Relaxed structures: Si0.1875Ge0.8125/Si0.9375Ge0.0625 on Si0.5Ge0.5(001)

Each layer is strained to the substrate's lattice, and an alloy is one quasirandom cell.

Bulk Si0.9375Ge0.0625, strained in its (001) plane (Si0.9375Ge0.0625), relaxed in r2SCAN+rVV10:
{"group": "C2", "cell": {"a": 11.082, "b": 11.082, "c": 10.737, "beta": 90.0}, "sites": [["Ge", "4c", 0.1255, 0.875, 0.3745], ["Si", "2a", 0, 0.2505, 0], ["Si", "2a", 0, 0.7501, 0], ["Si", "2b", 0, 0.2501, 0.5], ["Si", "2b", 0, 0.747, 0.5], ["Si", "4c", 0.0002, 0.4997, 0.7505], ["Si", "4c", 0.0015, 0.0015, 0.7518], ["Si", "4c", 0.1246, 0.375, 0.8754], ["Si", "4c", 0.1246, 0.3751, 0.3745], ["Si", "4c", 0.1249, 0.1254, 0.1246], ["Si", "4c", 0.1249, 0.6246, 0.6254], ["Si", "4c", 0.125, 0.1254, 0.6255], ["Si", "4c", 0.1251, 0.6246, 0.1244], ["Si", "4c", 0.1254, 0.8751, 0.8754], ["Si", "4c", 0.2482, 0.2487, 0.7523], ["Si", "4c", 0.2484, 0.5015, 0.4982], ["Si", "4c", 0.2498, 0.4997, 0.9995], ["Si", "4c", 0.25, 0.2501, 0.2501]]}

A superlattice of the two layers (41 Ge and 55 Si atoms), relaxed in r2SCAN:
96
Lattice="7.8362 0 0 0 7.8362 0 0 0 33.0615" pbc="T T T"
Ge 3.918 3.918 0.694
Ge 7.835 3.92 0.684
Ge 3.943 7.834 0.724
Ge 7.811 7.833 0.714
Ge 1.952 0.026 2.141
Ge 1.952 3.891 2.13
Ge 5.883 3.945 2.128
Si 5.884 7.81 2.129
Ge 5.887 1.933 3.507
Si 1.947 1.964 3.539
Ge 1.947 5.871 3.54
Si 5.887 5.902 3.509
Ge 3.898 1.962 4.909
Ge 3.952 5.876 4.909
Ge 0.017 1.961 4.959
Ge 7.8 5.876 4.959
Ge 3.918 0.001 6.335
Si 7.834 0 6.336
Ge 3.95 3.919 6.354
Si 7.806 3.918 6.355
Ge 5.905 0.005 7.736
Ge 1.931 3.922 7.738
Si 5.904 3.914 7.737
Ge 1.93 7.832 7.735
Ge 5.886 1.987 9.145
Ge 5.886 5.85 9.146
Ge 1.95 1.955 9.176
Ge 1.95 5.881 9.176
Ge 3.932 1.958 10.589
Ge 7.822 1.958 10.605
Ge 3.924 5.877 10.589
Ge 7.831 5.877 10.606
Ge 7.803 0 12.046
Ge 0 3.917 12.032
Ge 3.919 3.917 12.023
Ge 3.951 7.835 12.037
Ge 1.96 0.026 13.451
Ge 1.96 3.891 13.463
Ge 5.876 3.946 13.462
Si 5.877 7.811 13.459
Ge 5.876 1.932 14.839
Si 5.875 5.904 14.841
Si 1.96 1.955 14.861
Ge 1.961 5.88 14.86
Ge 0.021 1.954 16.265
Ge 3.897 1.953 16.262
Ge 3.95 5.885 16.261
Ge 7.804 5.884 16.264
Si 3.926 3.918 17.638
Si 7.828 3.919 17.642
Si -0.001 0 17.656
Si 3.919 0.002 17.652
Si 5.874 0.006 18.984
Si 1.962 3.924 18.96
Si 5.875 3.913 18.981
Si 1.962 7.831 18.98
Si 1.96 1.967 20.302
Si 5.877 1.96 20.324
Si 1.961 5.87 20.313
Si 5.876 5.877 20.316
Si 0.007 1.964 21.645
Si 3.912 1.964 21.652
Si 0.003 5.872 21.65
Si 3.915 5.872 21.654
Si 0.026 0.005 22.97
Si 3.893 0 22.978
Si 0.002 3.913 22.993
Si 3.917 3.918 23.001
Si 1.955 0.003 24.334
Ge 5.882 0.005 24.334
Si 1.955 3.915 24.335
Si 5.882 3.914 24.336
Si 1.958 1.96 25.682
Si 5.878 1.985 25.705
Si 1.934 5.876 25.661
Si 5.902 5.852 25.684
Si 0.005 1.964 27.032
Si 3.914 1.964 27.031
Si 0.006 5.872 27.031
Ge 3.913 5.872 27.03
Si 0 0.001 28.365
Si 3.918 0.024 28.385
Si 0.007 3.917 28.378
Si 3.911 3.893 28.397
Si 1.956 0.006 29.711
Si 5.88 0.002 29.71
Si 1.956 3.911 29.733
Si 5.88 3.915 29.714
Si 5.881 1.957 31.049
Si 5.876 5.878 31.049
Si 1.955 1.95 31.07
Si 1.961 5.885 31.052
Si 3.928 1.952 32.387
Si 7.826 1.952 32.387
Si 0.001 5.883 32.377
Si 3.917 5.883 32.385
